Relaxed surfaces of TbNiGe (Pnma)

Miller indices refer to the conventional cell with roughly a = 6.9 Å, b = 4.2 Å, c = 7.3 Å. A slab's termination, or an adsorbate's site, needn't be the most stable one. Unless it was free, the lattice is the bulk crystal's, which may come from another functional.

A (101) slab (8 Ge, 8 Ni and 8 Tb atoms), relaxed in RPBE:
24
Lattice="4.2848 0 0 0 10.2055 0 0 0 23.5451" pbc="T T F"
Tb 1.071 4.197 7.799
Tb 3.214 9.288 7.779
Ge 3.214 2.143 7.852
Ni 1.071 7.332 8.302
Ge 3.214 6.275 8.522
Ni 1.071 1.259 8.59
Ni 3.214 4.074 9.774
Ge 1.071 9.251 9.791
Ge 1.071 3.143 10.638
Ni 3.214 8.259 10.628
Tb 3.214 1.057 10.717
Tb 1.071 6.212 10.798
Tb 3.214 3.994 12.747
Tb 1.071 9.149 12.828
Ni 1.071 1.946 12.917
Ge 3.214 7.062 12.907
Ge 3.214 0.954 13.754
Ni 1.071 6.132 13.771
Ge 1.071 3.931 15.023
Ni 3.214 8.947 14.955
Ni 3.214 2.874 15.243
Tb 3.214 6.008 15.746
Ge 1.071 8.063 15.693
Tb 1.071 0.917 15.766

A (101) slab with C added as an adsorbate (1 C, 16 Ge, 16 Ni and 16 Tb atoms), relaxed in RPBE with the first 24 atoms held:
49
Lattice="8.5696 0 0 0 10.2055 0 0 0 23.5451" pbc="T T F"
Tb 1.071 4.197 6.549
Tb 5.356 4.197 6.549
Tb 3.214 9.288 6.529
Tb 7.498 9.288 6.529
Ge 3.214 2.143 6.602
Ge 7.498 2.143 6.602
Ni 1.071 7.332 7.052
Ni 5.356 7.332 7.052
Ni 1.071 1.259 7.34
Ni 5.356 1.259 7.34
Ge 3.214 6.275 7.272
Ge 7.498 6.275 7.272
Ni 3.214 4.074 8.524
Ni 7.498 4.074 8.524
Ge 1.071 9.251 8.541
Ge 5.356 9.251 8.541
Ge 1.071 3.143 9.388
Ge 5.356 3.143 9.388
Ni 3.214 8.259 9.378
Ni 7.498 8.259 9.378
Tb 3.214 1.057 9.467
Tb 7.498 1.057 9.467
Tb 1.071 6.212 9.548
Tb 5.356 6.212 9.548
Tb 3.214 3.992 11.494
Tb 7.498 3.983 11.514
Ge 7.498 7.019 11.593
Ge 3.214 7.075 11.647
Tb 1.047 9.152 11.611
Tb 5.38 9.152 11.612
Ni 1.088 1.963 11.669
Ni 5.339 1.963 11.669
Ge 7.498 1.022 12.447
Ge 3.214 0.963 12.451
Ni 1.067 6.148 12.524
Ni 5.36 6.148 12.524
Ge 1.026 3.941 13.743
Ge 5.401 3.941 13.743
Ni 3.213 8.902 13.652
Ni 3.214 2.948 14.011
Ni 7.498 9.312 14.062
Ni 7.498 2.782 14.191
Tb 3.214 6.028 14.489
Tb 7.498 6.063 14.467
Ge 1.06 8.096 14.456
Ge 5.367 8.096 14.456
C 7.498 0.933 14.618
Tb 1.275 0.966 14.646
Tb 5.152 0.966 14.646

A (101) slab with C added as an adsorbate (1 C, 16 Ge, 16 Ni and 16 Tb atoms), relaxed in RPBE with the first 24 atoms held:
49
Lattice="8.5696 0 0 0 10.2055 0 0 0 23.5451" pbc="T T F"
Tb 1.071 4.197 6.549
Tb 5.356 4.197 6.549
Tb 3.214 9.288 6.529
Tb 7.498 9.288 6.529
Ge 3.214 2.143 6.602
Ge 7.498 2.143 6.602
Ni 1.071 7.332 7.052
Ni 5.356 7.332 7.052
Ni 1.071 1.259 7.34
Ni 5.356 1.259 7.34
Ge 3.214 6.275 7.272
Ge 7.498 6.275 7.272
Ni 3.214 4.074 8.524
Ni 7.498 4.074 8.524
Ge 1.071 9.251 8.541
Ge 5.356 9.251 8.541
Ge 1.071 3.143 9.388
Ge 5.356 3.143 9.388
Ni 3.214 8.259 9.378
Ni 7.498 8.259 9.378
Tb 3.214 1.057 9.467
Tb 7.498 1.057 9.467
Tb 1.071 6.212 9.548
Tb 5.356 6.212 9.548
Ni 1.071 1.81 11.534
Tb 3.152 4 11.516
Tb 7.56 3.999 11.516
Tb 1.071 9.136 11.559
Tb 5.356 9.142 11.605
Ni 5.356 1.963 11.687
Ge 3.21 7.063 11.669
Ge 7.502 7.063 11.669
Ni 5.356 6.11 12.432
Ge 3.201 0.961 12.508
Ge 7.511 0.962 12.508
Ni 1.071 6.152 12.563
Ge 5.356 3.887 13.653
Ni 3.204 8.942 13.69
Ni 7.508 8.942 13.69
Ni 3.177 2.908 13.987
Ni 7.535 2.908 13.987
Ge 1.071 4.086 14.059
Ge 1.071 8.008 14.436
Tb 1.071 0.908 14.488
Tb 5.356 0.986 14.501
Ge 5.356 8.196 14.535
Tb 3.389 6.013 14.56
Tb 7.323 6.013 14.56
C 1.071 6.036 14.735

A (101) slab (16 Ge, 16 Ni and 16 Tb atoms), relaxed in RPBE with the first 24 atoms held:
48
Lattice="8.5696 0 0 0 10.2055 0 0 0 23.5451" pbc="T T F"
Tb 1.071 4.197 6.549
Tb 5.356 4.197 6.549
Tb 3.214 9.288 6.529
Tb 7.498 9.288 6.529
Ge 3.214 2.143 6.602
Ge 7.498 2.143 6.602
Ni 1.071 7.332 7.052
Ni 5.356 7.332 7.052
Ni 1.071 1.259 7.34
Ni 5.356 1.259 7.34
Ge 3.214 6.275 7.272
Ge 7.498 6.275 7.272
Ni 3.214 4.074 8.524
Ni 7.498 4.074 8.524
Ge 1.071 9.251 8.541
Ge 5.356 9.251 8.541
Ge 1.071 3.143 9.388
Ge 5.356 3.143 9.388
Ni 3.214 8.259 9.378
Ni 7.498 8.259 9.378
Tb 3.214 1.057 9.467
Tb 7.498 1.057 9.467
Tb 1.071 6.212 9.548
Tb 5.356 6.212 9.548
Tb 3.214 3.992 11.497
Tb 7.498 3.99 11.498
Tb 1.07 9.146 11.578
Tb 5.357 9.146 11.578
Ni 1.073 1.949 11.677
Ni 5.355 1.949 11.677
Ge 3.214 7.063 11.66
Ge 7.498 7.061 11.657
Ge 3.214 0.94 12.503
Ge 7.498 0.938 12.502
Ni 1.071 6.122 12.521
Ni 5.356 6.122 12.521
Ni 3.214 8.934 13.694
Ni 7.498 8.931 13.693
Ge 1.071 3.934 13.771
Ge 5.356 3.934 13.771
Ni 3.214 2.859 13.983
Ni 7.498 2.854 13.985
Ge 1.071 8.06 14.447
Ge 5.357 8.06 14.447
Tb 1.071 0.915 14.519
Tb 5.356 0.915 14.519
Tb 3.214 6.007 14.501
Tb 7.498 6.006 14.504
